Relaxed structures from a DFT study of Ir on Si's site in SiO2 (P3221)

They can include metastable forms and reference structures, such as a clean host or a free molecule. Learned potentials proposed many of the starting structures, and made any amorphous part.

A periodic cell (IrO96Si47, net moment 3 μB), relaxed in HSE06:
144
Lattice="-12.2981 4.2602 0 -2.4596 -12.7805 0 7.3788 4.2602 10.8321" pbc="T T T"
Si -6.062 -10.505 0.046
Ir -13.511 -6.374 0.034
Si -6.089 -2.013 0.013
Si -1.113 -1.951 0.008
Si -8.52 -6.343 0.061
O -2.179 -6.141 0.5
O -9.582 -1.82 0.64
O -7.053 2.555 0.615
O -4.646 -10.216 0.747
O -7.051 -6.067 0.658
O -4.634 -1.778 0.658
O -11.982 2.597 0.689
O -12.007 -7.033 0.873
O -12.053 -2.595 1.088
O -2.146 -2.436 1.142
O -9.508 1.842 1.084
O -4.605 -6.784 1.173
O -7.108 -2.493 1.166
O -4.633 1.726 1.155
O -9.416 -6.908 1.275
O -2.135 -10.541 1.651
Si -1.204 -6.54 1.723
Si -6.049 -6.536 1.837
Si -8.567 -2.273 1.807
Si -3.596 -2.239 1.802
Si -6.084 2.013 1.789
Si -10.929 2.069 1.791
Si -3.713 -10.585 2
Si -10.855 -6.835 1.977
O -11.419 0.66 2.397
O -6.667 0.65 2.41
O -6.552 -7.898 2.528
O -1.768 -7.839 2.481
O -9.084 -3.643 2.472
O -4.084 -3.627 2.45
O -1.693 0.74 2.518
O -10.976 -5.446 2.78
O -1.096 -5.31 2.76
O -8.495 -1.132 2.945
O -5.959 -5.386 2.965
O -3.508 -1.119 2.96
O 1.498 -1.094 2.964
O -5.962 3.103 2.966
O -8.621 4.705 2.966
O -3.814 -9.475 3.163
Si -10.088 -4.329 3.529
Si -0.122 -4.251 3.48
Si -5.044 -4.225 3.599
Si -7.558 0.007 3.587
Si -2.59 0.013 3.639
Si -7.502 -8.554 3.655
Si -2.677 -8.441 3.672
Si -9.897 4.195 3.81
O -11.131 -3.26 4.136
O -1.014 -3.09 4.142
O -6.003 -3.078 4.193
O -8.45 -7.428 4.298
O -3.508 -7.245 4.33
O -8.502 1.123 4.27
O 1.46 1.15 4.282
O -3.569 1.071 4.35
O 0.737 -4.976 4.634
O -9.19 -4.963 4.712
O -6.581 -0.591 4.725
O -1.573 -0.605 4.726
O -1.717 -9.148 4.759
O -4.131 -4.78 4.805
O -4.154 3.578 4.835
O -9.238 3.51 5.101
Si 1.212 -6.372 5.27
Si -1.06 -2.003 5.33
Si -8.588 -6.28 5.413
Si -6.063 -1.975 5.369
Si 1.302 2.278 5.423
Si -3.618 -6.143 5.484
Si -8.576 2.12 5.536
Si -3.638 2.203 5.494
O -9.565 -1.998 5.767
O -4.607 -1.768 6.028
O 0.389 -1.822 6.004
O -7.146 -5.971 6.064
O -7.103 2.361 6.123
O -2.188 2.429 6.146
O 2.735 2.565 6.102
O -2.173 -5.928 6.152
O 0.277 -6.762 6.525
O -7.096 -2.457 6.508
O -2.088 -2.497 6.452
O -4.661 -6.679 6.587
O 0.299 1.743 6.566
O -7.116 6.011 6.588
O 2.768 -2.724 6.693
O -4.635 1.706 6.661
Si -8.603 -2.243 7.029
Si -3.535 -2.308 7.11
Si -6.122 -6.45 7.215
Si -1.149 -6.534 7.237
Si 1.306 -2.318 7.24
Si 3.745 2.047 7.249
Si -6.085 1.961 7.305
Si -1.133 1.95 7.265
O -3.933 -3.789 7.624
O -1.67 -7.944 7.819
O 3.562 -5.181 7.938
O -9.027 -3.556 7.856
O 0.691 -3.648 7.888
O -1.576 0.56 7.946
O 3.22 0.686 7.919
O -4.141 4.948 7.884
O -6.582 0.62 8.053
O -6.021 -5.29 8.335
O -3.432 -1.238 8.314
O 1.387 -1.143 8.342
O -1.059 3.081 8.411
O -6.028 3.176 8.361
O 3.872 3.184 8.385
O -1.037 -5.506 8.471
Si -4.906 -4.235 8.829
Si 4.477 -4.262 8.88
Si 2.364 -8.465 9.018
Si -2.568 -0.094 9.037
Si 2.278 0.007 9.033
Si -0.116 4.234 9.013
Si -5.055 4.27 9.027
Si -0.165 -4.301 9.077
O -5.589 -2.826 9.232
O 3.619 -3.083 9.56
O -3.543 1.037 9.649
O 1.451 -7.335 9.702
O -1.123 -3.181 9.716
O 1.319 1.119 9.692
O -5.942 5.408 9.73
O -1.036 5.384 9.651
O -4.058 -4.891 10.025
O 4.961 -5.242 10.056
O -4.121 3.56 10.131
O 5.782 3.676 10.144
O 0.803 -4.86 10.239
O 3.194 -0.609 10.21
O 0.822 3.636 10.18
O -1.737 -0.721 10.275
Si 3.696 -2.027 10.78
Si -3.636 2.175 10.792
Si -1.107 6.549 10.758

A periodic cell (IrO96Si47, charge +1), relaxed in HSE06:
144
Lattice="-12.2981 4.2602 0 -2.4596 -12.7805 0 7.3788 4.2602 10.8321" pbc="T T T"
Si -8.555 -6.257 0.005
Si -3.62 -6.235 0.016
Si -10.996 -2.01 -0.001
Si -8.521 2.234 0.031
O -4.54 -10.342 0.624
O -11.999 2.476 0.624
O -7.06 2.48 0.647
O -7.142 -6 0.723
O -2.171 -6.006 0.67
O -12.057 -5.723 0.724
O -4.62 -1.788 0.651
O -9.549 -1.748 0.651
O -9.651 -6.745 1.09
O -4.653 -6.731 1.144
O -7.087 -2.503 1.149
O -12.004 -2.511 1.154
O -2.163 -2.522 1.158
O -9.539 1.776 1.19
O -4.573 1.789 1.161
O -2.098 -10.99 1.483
Si -11.051 -6.452 1.819
Si -6.092 -6.51 1.831
Si -1.152 -6.534 1.808
Si -3.619 -2.289 1.81
Si -8.533 -2.246 1.801
Si -11.013 1.989 1.807
Si -6.041 1.993 1.801
Si -3.7 -10.765 1.927
O -1.693 -7.94 2.397
O -11.661 -7.833 2.361
O -9.053 -3.625 2.448
O -6.546 0.608 2.443
O -6.578 -7.912 2.451
O -4.124 -3.668 2.468
O 0.773 -3.65 2.453
O -1.713 0.62 2.521
O 1.313 -1.127 2.944
O -3.641 -9.598 3.016
O -1.056 -5.452 3
O -10.893 -5.393 3.017
O -5.993 -5.418 3.011
O -3.559 -1.169 2.972
O -8.444 -1.125 2.959
O -5.993 3.113 2.956
Si -7.524 -8.527 3.603
Si -2.611 -8.492 3.604
Si -5.066 -4.264 3.637
Si -0.138 -4.284 3.625
Si -9.944 -4.242 3.636
Si -7.5 0.009 3.6
Si -10.055 4.287 3.569
Si -2.655 -0.04 3.663
O -8.472 -7.387 4.228
O -3.482 -7.292 4.205
O -8.425 1.164 4.234
O -1.09 -3.154 4.266
O -10.848 -3.1 4.314
O -6.005 -3.109 4.251
O -3.582 1.109 4.295
O 1.321 1.142 4.267
O -9.064 3.67 4.676
O -1.692 -9.134 4.756
O -8.991 -4.874 4.77
O -4.16 -4.856 4.837
O 0.815 -4.871 4.788
O -1.709 -0.662 4.803
O -6.583 -0.612 4.773
O -4.132 3.636 4.764
Si -8.527 -6.279 5.398
Si -3.6 -6.247 5.421
Si -6.069 -1.994 5.41
Si -1.157 -2.038 5.426
Si -8.53 2.315 5.357
Si -3.629 2.26 5.427
Si 1.285 2.271 5.418
Si 1.327 -6.238 5.462
O -7.066 -6.086 6.048
O 2.748 2.509 6.043
O -7.079 2.635 5.988
O -2.175 -5.984 6.117
O -4.615 -1.77 6.067
O 0.298 -1.777 6.054
O -2.175 2.499 6.065
O -9.548 -1.699 6.179
O -4.607 -6.876 6.517
O 2.78 -2.442 6.536
O -7.089 6.025 6.549
O 0.291 -6.757 6.581
O -7.071 -2.489 6.579
O -2.152 -2.537 6.597
O -4.652 1.792 6.583
O 0.29 1.787 6.587
Si -6.06 -6.657 7.16
Si -1.15 -6.506 7.249
Si -3.604 -2.261 7.218
Si 1.325 -2.247 7.203
Si -1.168 2.009 7.227
Si 3.757 2.005 7.196
Si -6.123 2.077 7.153
Si -8.508 -2.276 7.26
O -6.754 0.684 7.685
O -1.689 0.619 7.848
O 3.238 0.626 7.839
O -4.159 4.772 7.818
O -1.682 -7.884 7.885
O -9.021 -3.664 7.88
O -4.141 -3.644 7.87
O 0.836 -3.634 7.864
O -5.919 -5.565 8.347
O -1.038 -5.394 8.412
O -3.545 -1.158 8.391
O 1.385 -1.138 8.371
O -6.063 3.092 8.402
O -1.094 3.123 8.391
O 3.838 3.116 8.365
O 3.963 -5.5 8.518
Si -7.53 0.085 8.939
Si 2.318 -8.545 9.024
Si -5 -4.425 8.953
Si -0.089 -4.252 9.034
Si -2.605 0 9.019
Si 2.316 0.008 9.007
Si -5.092 4.223 9.019
Si -0.149 4.255 9.037
O -6.186 -3.368 9.528
O -6.001 5.394 9.643
O 1.403 -7.387 9.666
O -1.029 -3.129 9.699
O 3.845 -3.142 9.719
O -3.534 1.139 9.667
O 1.381 1.137 9.664
O -1.09 5.391 9.692
O -6.282 -0.381 9.973
O -4.127 -4.893 10.203
O 0.874 -4.875 10.175
O -1.659 -0.622 10.162
O 3.266 -0.616 10.155
O -4.159 3.622 10.185
O 0.793 3.634 10.188
O 5.706 3.621 10.192
Ir -6.257 -2.048 10.717
Si 1.346 -6.267 10.819
Si 1.305 2.249 10.829
Si 6.216 2.228 10.824

A periodic cell (IrO96Si47, charge +2, net moment 1 μB), relaxed in HSE06:
144
Lattice="-12.2981 4.2602 0 -2.4596 -12.7805 0 7.3788 4.2602 10.8321" pbc="T T T"
Ir -13.489 -6.328 0
Si -3.603 -6.249 0.043
Si -10.997 -2.009 0.013
Si -1.177 -2.02 0.008
Si -8.535 2.222 0.027
O -4.596 -10.308 0.62
O -12.008 2.495 0.632
O -7.134 -6.016 0.712
O -2.161 -5.98 0.696
O -9.548 -1.758 0.658
O -4.622 -1.775 0.654
O -7.085 2.492 0.652
O -12.11 -5.669 0.942
O -9.659 -6.734 1.036
O -7.083 -2.508 1.149
O -4.604 1.792 1.149
O -4.644 -6.734 1.165
O -12.007 -2.531 1.161
O -2.169 -2.499 1.183
O -9.555 1.759 1.179
O -2.222 -11.215 1.299
Si -6.09 -6.514 1.837
Si -1.146 -6.522 1.827
Si -3.636 -2.291 1.819
Si -8.524 -2.246 1.805
Si -11.023 1.982 1.805
Si -6.065 2.001 1.805
Si -3.795 -10.793 1.906
Si -10.937 -6.49 1.932
O -1.693 -7.94 2.392
O -11.638 -7.849 2.371
O -6.578 -7.918 2.454
O -4.14 -3.683 2.453
O -9.042 -3.629 2.459
O 0.754 -3.648 2.455
O -6.558 0.617 2.454
O -1.782 0.596 2.498
O 1.325 -1.128 2.94
O -6.015 3.132 2.95
O -3.55 -9.655 2.976
O -1.049 -5.462 3.031
O -6.017 -5.416 3.01
O -3.603 -1.192 3.006
O -8.443 -1.13 2.966
O -10.82 -5.424 3.096
Si -7.54 -8.515 3.603
Si -2.596 -8.5 3.608
Si -5.071 -4.273 3.633
Si -0.143 -4.277 3.641
Si -7.504 0.006 3.611
Si -10.049 4.266 3.593
Si -9.901 -4.212 3.682
Si -2.7 -0.055 3.678
O -8.488 -7.354 4.2
O -3.522 -7.348 4.213
O -8.432 1.16 4.246
O 1.337 1.16 4.233
O -10.86 -3.094 4.309
O -5.99 -3.113 4.267
O -1.101 -3.15 4.274
O -3.604 1.119 4.296
O -9.059 3.665 4.7
O -1.668 -9.13 4.755
O -4.157 -4.885 4.816
O 0.821 -4.855 4.798
O -8.957 -4.836 4.821
O -1.717 -0.65 4.798
O -6.587 -0.616 4.785
O -4.166 3.643 4.775
Si -8.52 -6.274 5.404
Si -3.605 -6.271 5.413
Si -6.06 -1.994 5.418
Si -1.155 -2.024 5.425
Si -8.526 2.302 5.376
Si -3.64 2.271 5.429
Si 1.293 2.267 5.416
Si 1.325 -6.229 5.462
O -7.051 -6.115 6.035
O 0.31 -1.76 6.031
O -2.173 2.516 6.036
O 2.754 2.489 6.042
O -7.073 2.613 6.006
O -2.161 -6.022 6.072
O -4.608 -1.751 6.082
O -9.529 -1.719 6.143
O -7.082 6.017 6.547
O -4.593 -6.855 6.554
O 0.305 -6.746 6.594
O -7.052 -2.495 6.599
O -2.139 -2.509 6.612
O 2.785 -2.448 6.558
O -4.636 1.798 6.606
O 0.282 1.775 6.564
Si -6.06 -6.653 7.17
Si -1.153 -6.512 7.232
Si -8.511 -2.299 7.239
Si -3.592 -2.242 7.225
Si 1.316 -2.244 7.194
Si -1.174 2.02 7.204
Si 3.762 1.989 7.199
Si -6.107 2.083 7.173
O -6.717 0.679 7.722
O 0.817 -3.636 7.837
O -1.716 0.635 7.826
O 3.243 0.608 7.836
O -1.673 -7.888 7.88
O -9.021 -3.677 7.878
O -4.133 -3.632 7.873
O -4.148 4.79 7.858
O -5.963 -5.516 8.336
O -1.081 -5.379 8.381
O -3.542 -1.166 8.428
O 1.365 -1.141 8.368
O -6.059 3.101 8.417
O -1.096 3.128 8.372
O 3.839 3.101 8.368
O 3.919 -5.499 8.485
Si -4.987 -4.432 8.934
Si -7.549 0.049 8.912
Si 2.309 -8.55 9.021
Si -0.12 -4.247 8.998
Si -2.601 0.018 9.015
Si 2.318 -0.01 9.003
Si -5.095 4.233 9.045
Si -0.149 4.253 9.026
O -6.147 -3.294 9.554
O 1.388 -7.388 9.651
O -1.046 -3.107 9.66
O -3.552 1.127 9.686
O 1.4 1.122 9.676
O -6.012 5.398 9.667
O -1.091 5.399 9.675
O 3.916 -3.219 9.811
O -6.233 -0.551 9.878
O 0.829 -4.873 10.149
O 3.276 -0.67 10.124
O -4.159 -4.892 10.212
O -1.64 -0.592 10.157
O -4.166 3.623 10.209
O 0.781 3.624 10.181
O 5.699 3.634 10.199
Si 1.295 -6.264 10.794
Si -1.15 -1.978 10.798
Si 1.307 2.246 10.828

A periodic cell (IrO96Si47, charge -4, net moment 1 μB), relaxed in HSE06:
144
Lattice="-12.2981 4.2602 0 -2.4596 -12.7805 0 7.3788 4.2602 10.8321" pbc="T T T"
Si -6.082 -2.02 0.035
Si -8.471 -6.245 0.075
Si -11.018 -2.016 0.08
Si -8.621 2.174 0.082
O -2.094 -6.244 0.463
O -11.984 -6.025 0.633
O -11.95 2.571 0.608
O -4.606 -10.356 0.67
O -9.551 -1.75 0.712
O -4.682 -1.622 0.693
O -7.154 2.46 0.704
O -7.053 -5.96 0.761
O -4.613 -6.886 1.029
O -2.203 -2.215 1.026
O -7.119 -2.57 1.137
O -4.654 1.769 1.053
O -2.134 -10.999 1.173
O -9.536 -6.743 1.183
O -12.015 -2.617 1.153
O -9.6 1.657 1.229
Si -3.578 -10.768 1.848
Si -11.002 -6.517 1.818
Si -5.938 -6.465 1.839
Si -8.537 -2.278 1.839
Si -3.604 -2.139 1.806
Si -11.127 1.833 1.838
Si -6.062 2.004 1.791
Si -1.151 -6.376 1.878
O 0.567 -3.784 2.275
O -4.038 -3.559 2.319
O -11.553 -7.905 2.42
O -1.707 -7.857 2.445
O -6.529 -7.834 2.483
O -9.076 -3.637 2.509
O -6.524 0.636 2.488
O -1.574 0.634 2.537
O -5.667 -5.364 2.932
O -5.921 3.152 2.914
O -3.548 -9.622 2.962
O -10.922 -5.422 2.992
O -8.355 -1.166 2.987
O 1.366 -1.227 2.954
O -3.553 -0.996 2.956
Ir -1.155 -4.571 3.143
Si -7.494 -8.464 3.593
Si -2.613 -8.451 3.614
Si -7.444 -0.024 3.642
Si -10.024 4.189 3.558
Si -4.597 -4.334 3.723
Si -10.029 -4.248 3.667
Si -2.601 0.081 3.662
O -3.037 -5.036 3.984
O -1.381 -2.659 4.018
O -5.57 -2.977 4.107
O -3.566 1.308 4.126
O -8.502 -7.366 4.196
O 1.366 1.072 4.248
O -10.976 -3.156 4.315
O -8.392 1.104 4.283
O -3.581 -7.453 4.378
O -1.649 -9.183 4.709
O -9.026 3.613 4.696
O -9.059 -4.904 4.791
O 0.465 -4.875 4.831
O -6.494 -0.623 4.787
O -4.165 3.723 4.814
O -1.837 -0.366 5.008
Si -3.606 -6.089 5.344
O -4.825 -4.967 5.294
Si -5.976 -2.069 5.336
Si -1.266 -1.886 5.347
Si -8.532 -6.293 5.411
Si 1.124 -6.16 5.372
Si -8.557 2.247 5.399
Si 1.289 2.232 5.369
Si -3.628 2.317 5.377
O -9.64 -1.687 5.974
O 0.213 -1.684 6.025
O 2.734 2.457 6.046
O -7.104 -6.184 6.091
O -7.131 2.519 6.099
O -2.19 2.485 6.063
O -2.212 -5.956 6.203
O -7.182 -2.643 6.261
O -4.717 -1.753 6.293
O 2.686 -2.46 6.523
O -4.647 1.771 6.501
O 0.281 1.76 6.54
O -7.116 5.966 6.53
O -4.491 -6.925 6.62
O 0.285 -6.829 6.636
O -2.169 -2.435 6.607
Si -8.571 -2.284 6.992
Si 1.215 -2.217 7.145
Si -5.938 -6.568 7.159
Si -6.067 2.031 7.208
Si -1.165 1.997 7.201
Si 3.75 1.977 7.196
Si -1.162 -6.5 7.252
Si -3.586 -2.252 7.315
O -9.119 -3.64 7.675
O -1.664 -7.88 7.948
O 0.75 -3.582 7.855
O -6.533 0.641 7.858
O -1.631 0.624 7.899
O 3.237 0.605 7.854
O -4.042 4.887 7.93
O -3.998 -3.627 8.036
O -8.324 -1.227 8.198
O -5.944 -5.383 8.285
O 1.328 -1.102 8.324
O -1.093 3.119 8.349
O -5.956 3.161 8.341
O 3.858 3.096 8.354
O -1.037 -5.411 8.463
O -3.494 -1.126 8.476
Si 2.362 -8.515 8.909
Si -7.497 -0.068 8.935
Si -5.041 -4.311 9.049
Si -0.098 -4.254 9.038
Si 2.324 -0.046 9.015
Si -5.012 4.273 9.044
Si -0.182 4.253 9.033
Si -2.547 0.016 9.078
O 1.447 -7.405 9.636
O 3.78 -3.254 9.551
O -5.993 -3.176 9.694
O 1.459 1.106 9.728
O -3.46 1.163 9.707
O -1.131 5.342 9.733
O -5.97 5.4 9.679
O -0.989 -3.135 9.783
O 5.878 3.691 9.973
O 0.915 -4.885 10.133
O 3.276 -0.755 10.088
O -6.592 -0.691 10.112
O -1.594 -0.617 10.22
O -4.129 3.604 10.203
O 0.716 3.577 10.189
O -4.2 -4.966 10.258
Si 3.816 -2.138 10.74
Si 1.349 -6.286 10.789
Si -6.06 -2.027 10.821
Si 6.294 2.34 10.766

A periodic cell (IrO96Si47, charge -3, net moment 2 μB), relaxed in HSE06:
144
Lattice="-12.2981 4.2602 0 -2.4596 -12.7805 0 7.3788 4.2602 10.8321" pbc="T T T"
Si -6.017 -10.518 0.028
Si -8.601 -6.254 0
Ir -12.758 -5.892 0.398
O -4.556 -10.334 0.631
O -7.115 -6.075 0.647
O -2.244 -6.017 0.636
O -7.049 2.491 0.627
O -4.661 -1.76 0.663
O -9.601 -1.673 0.711
O -12.024 2.471 0.664
O -4.657 -6.847 1.089
O -12.045 -2.462 1.081
O -7.132 -2.474 1.127
O -2.195 -2.51 1.122
O -9.519 1.81 1.117
O -9.581 -6.747 1.17
O -4.589 1.777 1.18
O -1.99 -11.005 1.376
Si -11.124 -6.584 1.75
Si -1.189 -6.514 1.748
Si -3.474 -10.755 1.786
Si -6.09 -6.576 1.763
Si -8.578 -2.242 1.803
Si -3.627 -2.241 1.802
Si -10.963 2.016 1.788
Si -6.057 2.007 1.797
O -9.075 -3.629 2.434
O -11.407 0.605 2.431
O -6.588 0.621 2.428
O -6.589 -7.939 2.457
O -1.649 -7.837 2.532
O -4.148 -3.603 2.479
O -1.643 0.67 2.46
O -11.354 -7.983 2.614
O -3.601 -9.59 2.935
O -5.959 -5.452 2.918
O -1.078 -5.34 2.868
O -3.508 -1.104 2.931
O -10.896 -5.48 3
O 1.398 -1.151 2.966
O -8.448 -1.142 2.982
O -5.996 3.098 2.985
Si -0.1 -4.265 3.544
Si -7.509 -8.548 3.628
Si -2.621 -8.526 3.617
Si -9.991 -4.318 3.577
Si -5.091 -4.286 3.594
Si -7.492 -0.011 3.605
Si -2.559 0.026 3.596
Si -9.965 4.238 3.65
O -6.112 -3.206 4.214
O -0.991 -3.086 4.17
O -8.415 -7.403 4.298
O -3.534 -7.376 4.293
O -10.908 -3.17 4.258
O -8.398 1.125 4.29
O -3.522 1.115 4.285
O 1.373 1.087 4.316
O -9 -4.878 4.735
O 0.78 -4.933 4.721
O -6.529 -0.661 4.716
O -1.638 -0.635 4.744
O -1.733 -9.202 4.787
O -4.15 -4.886 4.757
O -4.108 3.608 4.772
O -9.137 3.573 4.873
Si -8.525 -6.251 5.416
Si 1.309 -6.298 5.394
Si -3.621 -6.249 5.433
Si -6.084 -2.067 5.368
Si -1.117 -2.018 5.376
Si -3.608 2.23 5.449
Si -8.546 2.215 5.473
Si 1.225 2.203 5.465
O -4.587 -1.945 5.898
O -7.096 -5.996 6.109
O -2.169 -5.994 6.084
O -9.554 -1.772 6.061
O 0.321 -1.784 6.061
O -7.122 2.526 6.143
O -2.188 2.478 6.138
O 2.669 2.487 6.142
O 0.283 -6.774 6.546
O -2.131 -2.616 6.457
O -7.099 -2.468 6.546
O -4.677 1.752 6.546
O -7.123 6.055 6.539
O -4.634 -6.739 6.581
O 2.735 -2.615 6.585
O 0.22 1.69 6.609
Si -3.583 -2.324 7.12
Si -1.154 -6.523 7.223
Si 1.305 -2.275 7.24
Si -8.525 -2.2 7.243
Si 3.746 2.024 7.24
Si -6.065 -6.461 7.268
Si -1.237 1.882 7.329
Si -6.085 1.996 7.272
O -1.681 -7.91 7.843
O -4.036 -3.716 7.79
O 3.26 -7.85 7.888
O 0.748 -3.621 7.913
O -6.605 0.628 7.898
O 3.299 0.646 7.94
O -4.121 4.925 7.894
O -1.78 0.562 7.972
O -3.542 -1.088 8.085
O 3.799 -5.312 8.349
O 1.42 -1.114 8.348
O -5.965 -5.352 8.408
O -1.036 -5.447 8.41
O -5.962 3.145 8.404
O -1.067 3.1 8.403
O 3.863 3.162 8.375
Si 2.331 -8.48 9.038
Si -5.034 -4.137 9.022
Si -5.067 4.314 9.046
Si -0.154 4.253 9.01
Si -0.155 -4.274 9.079
Si 2.302 0.027 9.05
Si -7.579 0.075 9.1
Si -2.894 -0.102 9.242
O 3.707 -2.925 9.459
O -3.431 1.478 9.484
O -5.885 -2.956 9.57
O 1.357 1.189 9.638
O -6.042 5.467 9.62
O 1.364 -7.37 9.683
O -1.128 -3.197 9.733
O -1.065 5.41 9.656
O -4.066 -4.856 10.132
O -1.528 -0.634 10.065
O 0.821 -4.883 10.214
O 0.802 3.677 10.183
O 5.692 3.669 10.213
O 3.152 -0.557 10.288
O -4.187 3.795 10.288
O 5.416 -4.58 10.42
O -3.927 -0.663 10.448
Si 3.703 -2.005 10.774
Si 1.272 2.279 10.82
Si 6.21 2.278 10.825
Si -3.638 2.35 10.791
Si -1.129 6.563 10.789

A periodic cell (IrO96Si47, charge -2, net moment 1 μB), relaxed in HSE06:
144
Lattice="-12.2981 4.2602 0 -2.4596 -12.7805 0 7.3788 4.2602 10.8321" pbc="T T T"
Si -5.984 -10.552 0.038
Si -8.581 -6.249 0.027
Si -6.052 -2.018 0.018
Si -8.593 2.355 0.008
O -9.536 -1.726 0.639
O -12.006 2.405 0.624
O -7.122 2.611 0.638
O -4.537 -10.474 0.71
O -4.631 -1.732 0.712
O -7.154 -6.037 0.75
O -2.176 -5.875 0.754
O -4.639 -6.785 1.076
O -9.737 -6.643 1.058
O -12.142 -5.356 1.059
O -4.645 1.822 1.136
O -7.085 -2.504 1.155
O -2.174 -2.488 1.175
O -11.993 -2.417 1.153
O -9.534 1.771 1.188
O -2.072 -11.581 1.473
Si -6.052 -6.55 1.798
Si -1.137 -6.48 1.825
Si -11.134 -6.287 1.841
Si -3.619 -2.277 1.846
Si -8.536 -2.225 1.798
Si -11.002 2.001 1.809
Si -6.1 2.079 1.768
Si -3.483 -10.994 1.866
O -1.699 -7.858 2.404
O -11.651 -7.737 2.368
O -4.104 -3.696 2.437
O -6.612 0.69 2.407
O -6.538 -7.935 2.459
O -9.042 -3.596 2.462
O -11.483 0.614 2.485
O -1.808 0.569 2.61
O -3.452 -9.746 2.939
O -8.452 -1.086 2.938
O -6.027 3.181 2.945
O -5.944 -5.449 2.973
O -1.021 -5.434 3.048
O 1.329 -1.138 2.955
O -3.616 -1.224 3.062
O -10.731 -5.474 3.202
Si -2.57 -8.565 3.55
Si -10.078 4.349 3.5
Si -7.525 -8.494 3.605
Si -5.018 -4.309 3.621
Si -0.117 -4.253 3.647
Si -7.499 0.039 3.588
Si -9.885 -4.221 3.69
Si -2.728 -0.055 3.734
O -3.51 -7.441 4.236
O -8.417 -7.306 4.223
O -1.098 -3.12 4.232
O -10.823 -3.065 4.307
O -5.928 -3.15 4.256
O 1.293 1.114 4.328
O -8.4 1.17 4.285
O -3.689 1.074 4.363
O -9.058 3.71 4.591
O -1.583 -9.104 4.713
O -6.54 -0.645 4.684
O -4.106 -4.953 4.783
O -8.877 -4.762 4.833
O 0.806 -4.834 4.838
O -4.166 3.631 4.767
O -1.846 -0.694 4.926
Si -8.546 2.391 5.332
Si -3.593 -6.346 5.413
Si -8.47 -6.21 5.408
Si -6.065 -2.011 5.397
Si 1.311 2.297 5.409
Si 1.346 -6.218 5.47
Si -1.28 -2.098 5.467
Si -3.7 2.255 5.457
O -7.007 -6.063 6.047
O -7.111 2.782 5.967
O -2.167 -6.057 6.106
O 0.156 -1.821 6.127
O -4.652 -1.738 6.11
O -2.232 2.492 6.075
O 2.769 2.5 6.055
O -9.538 -1.681 6.161
O -4.602 -6.912 6.535
O -2.291 -2.744 6.539
O -7.124 -2.529 6.481
O 2.704 -2.337 6.47
O -7.054 6.086 6.543
O 0.307 -6.764 6.575
O -4.73 1.839 6.616
O 0.284 1.917 6.591
Si -6.228 2.112 7.149
Si -6.044 -6.642 7.202
Si 1.281 -2.216 7.2
Si 3.788 2.02 7.201
Si -1.179 2.088 7.226
Si -1.124 -6.5 7.253
Si -8.5 -2.264 7.271
Si -3.681 -2.317 7.27
O -7.004 0.787 7.542
O 3.199 -7.915 7.828
O 3.293 0.627 7.84
O -4.211 4.767 7.78
O -1.63 -7.864 7.935
O 0.891 -3.596 7.933
O -1.599 0.699 7.894
O -4.322 -3.602 7.965
O -3.321 -1.174 8.326
O 1.335 -1.055 8.314
O -5.932 -5.618 8.403
O 3.928 -5.452 8.445
O -0.988 -5.362 8.388
O -6.114 3.103 8.422
O 3.826 3.118 8.378
O -1.138 3.237 8.36
Si -7.236 -0.104 8.904
Si 2.315 -8.525 9.024
Si -2.528 0.013 9.022
Si 2.379 -0.039 8.99
Si -5.115 4.223 9.003
Si -5.333 -4.26 9.073
Si -0.044 -4.25 9.079
Si -0.154 4.306 9.055
O -5.809 -0.641 9.29
O -6.593 -3.383 9.446
O 1.376 -7.4 9.69
O -1.011 -3.151 9.747
O -3.467 1.143 9.67
O 1.513 1.088 9.746
O -6.025 5.378 9.66
O -1.051 5.464 9.71
O 4.22 -3.372 9.908
O 3.327 -0.836 10.006
O -4.134 3.623 10.131
O 0.923 -4.892 10.201
O -4.31 -4.832 10.231
O -1.55 -0.586 10.153
O 0.765 3.586 10.169
O 5.672 3.596 10.182
Si 3.873 -2.118 10.823
Ir -6.149 -1.989 10.792
Si 6.211 2.235 10.826
Si -3.605 2.261 10.81
